Relaxed point defects in SbS2 (C2/m)

Each is one defect in a periodic cell, named by the atoms that it adds and removes. Nearby atoms may have rearranged, and its site needn't be the most stable one. Unless it was free, the lattice is the bulk crystal's, which may come from another functional.

Ir in place of one Sb atom (IrS32Sb15, charge -2), loosely relaxed in r2SCAN+rVV10:
48
Lattice="7.6506 -5.8647 0.0539 -1.0996 1.9549 -9.6104 7.6506 9.7745 0.0539" pbc="T T T"
Ir 1.337 1.97 -9.323
Sb 8.711 -0.314 -9.095
S 5.717 1.955 -9.073
S 5.633 5.785 -8.978
Sb 8.997 3.82 -8.837
Sb 8.801 7.932 -8.771
S 5.828 9.955 -8.782
S 2.819 3.617 -8.476
S 5.082 -1.855 -8.307
S 2.657 0.35 -8.269
S 10.675 2.013 -8.058
S 10.496 5.689 -7.962
S 7.499 5.881 -6.155
S 7.535 -1.912 -6.106
S 7.499 2.014 -6.128
S 7.56 9.832 -6.092
Sb 5.664 -0.018 -5.633
Sb 5.685 3.97 -5.616
Sb 13.337 5.931 -5.601
Sb 5.666 7.934 -5.574
S 10.036 -0.027 -5.205
S 2.399 2.003 -5.208
S 10.063 3.811 -5.197
S 10.036 7.919 -5.24
S 4.206 -1.955 -4.349
S 4.232 1.994 -4.284
S 4.209 5.972 -4.312
S 11.873 3.964 -4.228
Sb 0.97 0.11 -3.911
Sb 8.604 1.97 -3.912
Sb 8.551 5.932 -3.932
Sb 8.555 -1.924 -3.831
S 6.704 -3.891 -3.378
S 6.71 -0.003 -3.394
S 6.762 3.977 -3.39
S 6.762 7.813 -3.354
S 3.744 -0.126 -1.532
S 3.638 4.016 -1.495
S 11.288 1.943 -1.355
S 11.187 5.833 -1.238
Sb 5.389 1.822 -0.891
S 1.173 1.71 -0.791
S 8.468 -0.24 -0.695
Sb 5.255 5.839 -0.666
Sb 5.385 -2.118 -0.481
S 8.445 4.078 -0.513
S 8.647 8.061 -0.361
Sb 13.136 4.1 -0.227

Ir in place of one Sb atom (IrS32Sb15), loosely relaxed in r2SCAN+rVV10:
48
Lattice="7.6506 -5.8647 0.0539 -1.0996 1.9549 -9.6104 7.6506 9.7745 0.0539" pbc="T T T"
S 5.705 -1.888 -8.992
S 5.732 1.953 -9.024
S 5.711 5.848 -9.007
S 5.746 9.689 -8.989
Sb 1.284 1.956 -8.852
Sb 8.936 0.027 -8.815
Sb 8.976 3.951 -8.768
Sb 8.957 7.816 -8.751
S 3.068 0.062 -8.151
S 3.049 3.93 -8.176
S 10.698 1.961 -8.116
S 10.771 5.894 -8.044
S 7.48 1.961 -6.198
S 7.432 5.901 -6.151
S 7.208 -2.255 -5.991
S 7.198 10.069 -5.953
Sb 5.619 -0.039 -5.642
Sb 5.598 3.936 -5.605
Sb 5.592 7.912 -5.584
S 9.92 -0.114 -5.299
S 10.019 4 -5.278
S 10 7.75 -5.287
S 2.303 1.902 -5.232
Ir 13.272 5.893 -5.183
S 4.241 -2.104 -4.471
S 11.896 4.142 -4.379
S 4.153 1.904 -4.325
S 4.075 5.855 -4.346
Sb 8.519 1.909 -3.977
Sb 8.582 5.85 -3.966
Sb 8.544 -2.009 -3.868
Sb 0.819 0.013 -3.86
S 6.703 0.029 -3.403
S 6.716 3.879 -3.405
S 6.647 7.807 -3.362
S 6.728 -3.907 -3.242
S 3.535 0.003 -1.422
S 3.565 3.9 -1.419
S 11.246 1.995 -1.342
S 11.232 5.821 -1.315
Sb 5.306 1.929 -0.756
Sb 5.359 -1.972 -0.712
Sb 5.369 5.855 -0.718
Sb 12.985 3.895 -0.64
S 8.519 -3.87 -0.532
S 8.572 0.078 -0.529
S 8.562 3.966 -0.494
S 8.573 7.791 -0.515

Ir in place of one Sb atom (IrS32Sb15, charge +2), relaxed in r2SCAN+rVV10:
48
Lattice="7.6506 -5.8647 0.0539 -1.0996 1.9549 -9.6104 7.6506 9.7745 0.0539" pbc="T T T"
S 5.78 2.048 -9.118
S 5.753 5.788 -9.07
S 5.89 -1.65 -9.028
Sb 9.031 -0.005 -8.88
Sb 1.378 1.999 -8.914
S 5.935 9.446 -8.933
Sb 9.041 3.896 -8.715
Sb 9.039 7.867 -8.745
S 3.086 3.943 -8.257
S 3.147 0.144 -8.182
S 10.744 1.895 -8.108
S 11.394 5.851 -7.522
S 7.377 1.908 -6.206
S 7.296 5.977 -6.173
S 7.036 -2.254 -6.113
S 7.03 10.006 -6.064
Sb 5.524 -0.018 -5.699
Sb 5.483 3.889 -5.595
Sb 5.504 7.799 -5.605
Ir 13.014 5.859 -5.398
S 9.806 -0.097 -5.328
S 2.176 1.89 -5.346
S 9.863 3.979 -5.255
S 9.86 7.759 -5.297
S 4.088 -2.138 -4.579
S 11.722 4.188 -4.472
S 3.999 1.931 -4.396
S 3.947 5.833 -4.383
Sb 8.375 -2.084 -3.973
Sb 0.642 0.076 -3.951
Sb 8.432 1.842 -3.965
Sb 8.405 5.912 -3.942
S 6.515 -3.929 -3.395
S 6.584 0.002 -3.433
S 6.622 3.897 -3.404
S 6.535 7.8 -3.347
S 3.567 0.01 -1.495
S 3.626 3.945 -1.486
S 11.492 5.646 -1.161
S 11.483 2.159 -1.13
Sb 5.359 1.95 -0.875
Sb 5.409 -1.953 -0.772
Sb 5.454 5.822 -0.717
S 8.63 -3.849 -0.631
S 8.673 0.278 -0.518
S 8.648 3.982 -0.465
S 8.74 7.597 -0.48
Sb 13.316 3.892 -0.224

Ir in place of one Sb atom (IrS32Sb15, charge -4), loosely relaxed in r2SCAN+rVV10:
48
Lattice="7.6506 -5.8647 0.0539 -1.0996 1.9549 -9.6104 7.6506 9.7745 0.0539" pbc="T T T"
S 5.686 1.985 -9.154
S 5.627 5.803 -9.241
S 5.747 9.443 -8.977
S 5.65 -1.747 -8.844
Sb 8.866 -0.031 -8.787
Sb 1.347 1.881 -8.681
Sb 8.865 7.782 -8.729
Sb 9.112 3.968 -8.418
S 3.08 -0.017 -8.183
S 10.773 1.998 -8.195
S 3.156 3.871 -8.219
S 10.689 5.939 -8.2
S 7.294 1.855 -6.374
S 7.142 5.831 -6.403
S 9.901 3.927 -5.857
S 7.236 -2.2 -5.789
S 9.509 7.96 -5.766
S 7.104 10.195 -5.768
Sb 5.584 3.897 -5.648
S 9.983 -0.119 -5.444
Sb 5.437 -0.276 -5.285
Sb 5.43 8.242 -5.267
S 2.396 1.819 -5.197
Ir 5.789 -3.798 -4.75
Sb 8.705 5.917 -4.513
Sb 8.664 2.175 -4.408
S 4.054 5.829 -4.35
S 4.167 1.858 -4.14
Sb 1.129 -0.198 -4.034
S 4.433 -2.093 -3.897
Sb 8.641 -1.78 -3.751
S 12.13 4.244 -3.751
S 6.802 3.883 -3.53
S 6.916 0.136 -3.32
S 6.816 7.647 -3.344
S 7.139 -3.832 -2.934
S 11.174 1.992 -1.364
S 3.465 3.838 -1.401
S 11.14 5.846 -1.351
S 3.402 -0.057 -1.34
Sb 12.778 3.885 -1.15
Sb 5.236 1.887 -0.879
Sb 5.353 -2.008 -0.804
Sb 5.375 5.858 -0.838
S 8.568 -0.214 -0.556
S 8.502 4.07 -0.646
S 8.558 7.935 -0.445
S 8.513 -3.921 -0.263

Ir in place of one Sb atom (IrS32Sb15, charge -3, atomic moments summing to 0.7 μB), loosely relaxed in r2SCAN+rVV10:
48
Lattice="7.6506 -5.8647 0.0539 -1.0996 1.9549 -9.6104 7.6506 9.7745 0.0539" pbc="T T T"
S 5.694 1.953 -9.172
S 5.617 5.809 -9.182
S 5.748 9.466 -8.96
S 5.646 -1.761 -8.868
Sb 8.864 -0.017 -8.82
Sb 1.348 1.908 -8.714
Sb 8.86 7.789 -8.714
Sb 9.097 3.97 -8.479
S 3.083 0.027 -8.164
S 10.741 2.011 -8.186
S 3.14 3.875 -8.228
S 10.71 5.895 -8.179
S 7.27 1.804 -6.361
S 7.181 5.935 -6.339
S 7.243 -2.202 -5.855
S 9.823 3.887 -5.823
S 7.176 10.128 -5.807
Sb 5.554 3.959 -5.638
S 9.734 7.916 -5.552
Sb 5.505 -0.213 -5.414
S 9.983 -0.097 -5.449
Sb 5.445 8.205 -5.261
S 2.369 1.841 -5.202
Ir 5.797 -3.833 -4.824
Sb 8.646 2.134 -4.396
Sb 8.68 5.834 -4.404
S 4.047 5.829 -4.341
S 4.173 1.919 -4.214
S 4.423 -2.151 -4.055
Sb 1.091 -0.17 -3.962
Sb 8.623 -1.817 -3.784
S 12.142 4.246 -3.777
S 6.779 3.892 -3.524
S 6.83 0.059 -3.339
S 6.827 7.666 -3.311
S 7.09 -3.812 -2.955
S 3.415 -0.038 -1.373
S 11.174 1.999 -1.366
S 3.482 3.84 -1.424
S 11.115 5.831 -1.32
Sb 12.773 3.903 -1.095
Sb 5.225 1.905 -0.888
Sb 5.388 5.863 -0.804
Sb 5.373 -1.987 -0.744
S 8.571 -0.187 -0.591
S 8.489 4.134 -0.589
S 8.582 7.862 -0.421
S 8.497 -3.907 -0.316

Ir in place of one Sb atom (IrS32Sb15, charge -1, atomic moments summing to 0.7 μB), loosely relaxed in r2SCAN+rVV10:
48
Lattice="7.6506 -5.8647 0.0539 -1.0996 1.9549 -9.6104 7.6506 9.7745 0.0539" pbc="T T T"
S 5.722 -1.935 -8.987
S 5.739 1.927 -9.009
S 5.719 5.872 -9.025
S 5.732 9.737 -9.025
Sb 8.956 0.022 -8.757
Sb 1.288 1.954 -8.821
Sb 8.972 3.963 -8.786
Sb 8.979 7.822 -8.751
S 3.08 0.018 -8.147
S 10.726 1.999 -8.125
S 3.079 3.921 -8.149
S 10.737 5.907 -8.092
S 7.456 1.977 -6.186
S 7.405 5.892 -6.187
S 7.21 -2.252 -5.98
S 7.197 10.07 -5.96
Sb 5.598 -0.103 -5.62
Sb 5.589 3.923 -5.589
Sb 5.57 7.964 -5.577
S 9.986 7.759 -5.355
S 9.908 -0.074 -5.294
S 10.014 3.938 -5.311
S 2.293 1.919 -5.222
Ir 13.255 5.894 -5.205
S 4.221 -2.149 -4.502
S 11.9 4.177 -4.387
S 4.141 1.886 -4.31
S 4.062 5.885 -4.343
Sb 8.537 1.92 -3.989
Sb 8.6 5.861 -4.04
Sb 0.812 0.032 -3.865
Sb 8.507 -2.028 -3.831
S 6.686 0.017 -3.39
S 6.712 3.906 -3.403
S 6.662 7.801 -3.373
S 6.769 -3.917 -3.148
S 3.552 0.002 -1.391
S 11.223 1.981 -1.371
S 3.567 3.884 -1.38
S 11.224 5.855 -1.337
Sb 5.376 -2.008 -0.718
Sb 5.313 1.921 -0.737
Sb 12.99 3.903 -0.687
Sb 5.353 5.868 -0.747
S 8.579 -3.873 -0.465
S 8.582 0.018 -0.508
S 8.565 3.96 -0.519
S 8.572 7.861 -0.531

Ir in place of one Sb atom (IrS32Sb15, charge +1, atomic moments summing to 0.7 μB), relaxed in r2SCAN+rVV10:
48
Lattice="7.6506 -5.8647 0.0539 -1.0996 1.9549 -9.6104 7.6506 9.7745 0.0539" pbc="T T T"
S 5.775 2.052 -9.104
S 5.756 5.779 -9.058
S 5.885 -1.642 -9.02
Sb 9.027 0.001 -8.878
Sb 1.366 2.004 -8.927
S 5.943 9.419 -8.921
Sb 9.048 3.895 -8.694
Sb 9.056 7.866 -8.702
S 3.08 3.942 -8.263
S 3.141 0.156 -8.19
S 10.76 1.893 -8.111
S 11.393 5.849 -7.529
S 7.36 1.93 -6.226
S 7.281 5.964 -6.177
S 7.043 -2.259 -6.112
S 7.042 10.011 -6.055
Sb 5.502 -0.038 -5.693
Sb 5.478 3.889 -5.592
Sb 5.49 7.821 -5.591
S 2.169 1.894 -5.35
Ir 13.015 5.861 -5.406
S 9.807 -0.101 -5.345
S 9.854 3.959 -5.302
S 9.848 7.78 -5.326
S 4.077 -2.138 -4.568
S 11.708 4.191 -4.457
S 3.992 1.919 -4.393
S 3.94 5.838 -4.368
Sb 8.376 -2.076 -3.975
Sb 8.433 1.859 -4.003
Sb 8.438 5.902 -3.985
Sb 0.642 0.078 -3.941
S 6.513 -3.918 -3.405
S 6.587 0.004 -3.449
S 6.631 3.884 -3.414
S 6.548 7.803 -3.352
S 3.564 0.014 -1.496
S 3.624 3.95 -1.477
S 11.49 2.155 -1.118
S 11.499 5.627 -1.126
Sb 5.368 1.946 -0.871
Sb 5.414 -1.967 -0.776
Sb 5.459 5.821 -0.723
S 8.622 -3.808 -0.646
S 8.67 0.289 -0.507
S 8.75 7.568 -0.469
S 8.662 3.97 -0.437
Sb 13.326 3.891 -0.218
